Relaxed surfaces of ScHfBi2 (P-3m1)

Miller indices refer to the conventional cell with roughly a = 4.2 Å, c = 6.9 Å. A slab's termination, or an adsorbate's site, needn't be the most stable one. Unless it was free, the lattice is the bulk crystal's, which may come from another functional.

A (10-10) slab (4 Bi, 2 Hf and 2 Sc atoms), relaxed in RPBE:
8
Lattice="4.3517 0 0 0 6.8862 0 0 0 21.2811" pbc="T T F"
Bi 0 5.049 7.4
Sc 2.176 6.734 8.781
Hf 2.176 3.629 8.929
Bi 0 1.679 9.849
Bi 2.176 5.208 11.433
Hf 0 3.257 12.352
Sc 0 0.152 12.5
Bi 2.176 1.837 13.881

A (10-10) slab with N added as an adsorbate (8 Bi, 4 Hf, 1 N and 4 Sc atoms), relaxed in RPBE with the first 8 atoms held:
17
Lattice="4.3517 6.8862 0 -4.3517 6.8862 0 0 0 21.2811" pbc="T T F"
Bi 0 5.049 6.15
Bi 0 11.936 6.15
Sc -2.176 6.734 7.531
Sc 2.176 6.734 7.531
Hf -2.176 3.629 7.679
Hf 2.176 3.629 7.679
Bi 0 1.679 8.599
Bi 0 8.565 8.599
Bi -2.075 5.21 10.127
Bi 2.075 5.21 10.127
Hf 0 3.165 11.151
Sc 0 7.143 11.315
Hf 0 10.477 11.479
Sc 0 13.621 11.714
Bi -2.199 8.73 12.685
Bi 2.199 8.73 12.685
N 0 11.953 12.657

A (10-10) slab (8 Bi, 4 Hf and 4 Sc atoms), relaxed in RPBE with the first 8 atoms held:
16
Lattice="4.3517 6.8862 0 -4.3517 6.8862 0 0 0 21.2811" pbc="T T F"
Bi 0 5.049 6.15
Bi 0 11.936 6.15
Sc -2.176 6.734 7.531
Sc 2.176 6.734 7.531
Hf -2.176 3.629 7.679
Hf 2.176 3.629 7.679
Bi 0 1.679 8.599
Bi 0 8.565 8.599
Bi -2.18 5.21 10.181
Bi 2.18 5.21 10.181
Hf 0 3.266 11.091
Hf 0 10.146 11.105
Sc 0 7.036 11.242
Sc 0 0.163 11.251
Bi -2.176 8.729 12.627
Bi 2.176 8.729 12.627
